Relaxed point defects in PtCdZr6 (F4132)

Each is one defect in a periodic cell, named by the atoms that it adds and removes. Nearby atoms may have rearranged, and its site needn't be the most stable one. Unless it was free, the lattice is the bulk crystal's, which may come from another functional.

One Cd vacancy (Cd7Pt8Zr48), relaxed in r2SCAN:
63
Lattice="0 11.0638 0 -11.0638 0 0 0 0 11.0638" pbc="T T T"
Cd -5.532 0 0
Pt 0 0 0
Zr -8.236 4.15 0.05
Pt -5.532 5.532 0
Cd 0 5.532 0
Zr -2.828 6.913 0.05
Zr -8.355 1.384 0.058
Zr -2.709 9.68 0.058
Zr -11.006 2.709 1.384
Zr -5.588 2.828 1.39
Zr -5.475 8.236 1.39
Zr -0.058 8.355 1.384
Zr -9.68 0.058 2.709
Zr -6.922 5.476 2.697
Zr -4.142 5.588 2.697
Zr -1.384 11.006 2.709
Zr -6.913 0.05 2.828
Pt -8.297 2.766 2.766
Cd -2.766 2.766 2.766
Zr -9.674 5.475 2.828
Zr -1.39 5.588 2.828
Cd -8.298 8.298 2.766
Pt -2.766 8.297 2.766
Zr -4.15 11.014 2.828
Zr -5.588 2.697 4.142
Zr -5.476 8.367 4.142
Zr -11.014 2.828 4.15
Zr -0.05 8.236 4.15
Pt -5.532 0 5.532
Cd 0 0 5.532
Zr -8.236 1.39 5.475
Zr -8.367 4.142 5.476
Pt 0 5.532 5.532
Zr -2.697 6.922 5.476
Zr -2.828 9.674 5.475
Zr -2.828 1.39 5.588
Zr -2.697 4.142 5.588
Zr -8.367 6.922 5.588
Zr -8.236 9.674 5.588
Zr -5.476 2.697 6.922
Zr -0.05 2.828 6.913
Zr -11.014 8.236 6.913
Zr -5.588 8.367 6.922
Zr -4.15 0.05 8.236
Zr -1.39 5.475 8.236
Zr -9.674 5.588 8.236
Zr -6.913 11.014 8.236
Cd -8.298 2.766 8.298
Pt -2.766 2.766 8.297
Pt -8.297 8.297 8.297
Cd -2.766 8.298 8.298
Zr -1.384 0.058 8.355
Zr -4.142 5.476 8.367
Zr -6.922 5.588 8.367
Zr -9.68 11.006 8.355
Zr -0.058 2.709 9.68
Zr -5.475 2.828 9.674
Zr -5.588 8.236 9.674
Zr -11.006 8.355 9.68
Zr -2.709 1.384 11.006
Zr -2.828 4.15 11.014
Zr -8.236 6.913 11.014
Zr -8.355 9.68 11.006
